Relaxed point defects in MgSe (P63mc)

Each is one defect in a periodic cell, named by the atoms that it adds and removes. Nearby atoms may have rearranged, and its site needn't be the most stable one. Unless it was free, the lattice is the bulk crystal's, which may come from another functional.

One interstitial Mg atom (Mg49Se48, charge +2), relaxed in r2SCAN:
97
Lattice="-12.6696 -7.3148 0 0 -14.6296 0 -8.4464 0 13.6205" pbc="T T T"
Se -10.546 -15.935 2.527
Se -6.282 -15.82 2.528
Se -12.667 -12.43 2.471
Se -8.515 -12.184 2.527
Se -4.419 -12.098 2.472
Se -2.116 -8.625 2.549
Se -6.398 -8.508 2.549
Se -4.156 -4.86 2.548
Se -8.258 -4.779 2.472
Se -12.665 -19.66 2.639
Se -10.678 -8.486 2.638
Se -1.993 -1.165 2.637
Mg -2.376 -13.267 3.19
Mg -12.671 -10.079 3.202
Mg -10.286 -5.966 3.205
Mg -12.658 -17.105 3.389
Mg -8.385 -17.011 3.381
Mg -10.525 -13.518 3.382
Mg -6.43 -13.41 3.381
Mg -8.469 -9.768 3.388
Mg -4.285 -9.7 3.382
Mg -2.138 -6.199 3.382
Mg -6.246 -6.091 3.382
Mg -4.21 -2.435 3.386
Mg -12.675 -7.327 4.435
Se -14.686 -20.789 5.831
Se -12.675 -9.657 5.835
Se -10.653 -6.171 5.837
Se -14.782 -13.393 5.95
Se -8.418 -9.799 5.949
Se -4.198 -9.782 5.949
Se -6.364 -6.125 5.949
Se -4.267 -2.463 5.947
Se -8.474 -17.092 5.951
Se -12.66 -17.041 5.951
Se -10.556 -13.4 5.952
Se -6.318 -13.442 5.95
Mg -12.669 -19.41 6.84
Mg -14.779 -15.833 6.785
Mg -10.553 -15.83 6.814
Mg -12.669 -12.207 6.765
Mg -8.424 -12.229 6.813
Mg -4.23 -12.207 6.762
Mg -14.884 -8.598 6.838
Mg -10.467 -8.611 6.842
Mg -6.314 -8.567 6.785
Mg -8.45 -4.887 6.764
Mg -4.253 -4.901 6.784
Mg -6.371 -1.245 6.809
Se -16.881 -19.538 9.324
Se -14.767 -15.856 9.347
Se -16.916 -12.194 9.345
Se -12.67 -12.183 9.326
Se -6.344 -8.57 9.346
Se -8.477 -4.9 9.325
Se -10.56 -15.848 9.387
Se -8.442 -12.216 9.385
Se -10.56 -8.562 9.367
Se -14.799 -8.546 9.363
Se -12.669 -4.883 9.366
Se -6.355 -1.24 9.382
Mg -16.881 -17.08 10.142
Mg -14.799 -13.412 10.142
Mg -6.347 -6.127 10.142
Mg -12.667 -17.061 10.212
Mg -10.566 -13.41 10.2
Mg -6.327 -13.431 10.196
Mg -16.921 -9.772 10.21
Mg -12.685 -9.764 10.185
Mg -8.436 -9.786 10.214
Mg -14.78 -6.106 10.185
Mg -10.564 -6.121 10.184
Mg -8.463 -2.463 10.197
Se -16.876 -17.063 12.718
Se -18.998 -13.449 12.717
Se -14.809 -13.419 12.717
Se -12.688 -9.74 12.746
Se -14.754 -6.108 12.746
Se -10.575 -6.136 12.746
Se -18.986 -20.734 12.802
Se -12.646 -17.069 12.801
Se -10.574 -13.409 12.807
Se -16.916 -9.751 12.798
Se -8.45 -9.793 12.801
Se -8.45 -2.473 12.804
Mg -16.844 -19.485 13.505
Mg -12.731 -12.176 13.505
Mg -8.444 -4.955 13.504
Mg -18.992 -15.875 13.559
Mg -14.779 -15.844 13.56
Mg -10.54 -15.849 13.583
Mg -16.914 -12.21 13.559
Mg -8.441 -12.227 13.585
Mg -10.567 -8.564 13.586
Mg -19.027 -8.54 13.585
Mg -14.795 -8.533 13.585
Mg -12.655 -4.887 13.584
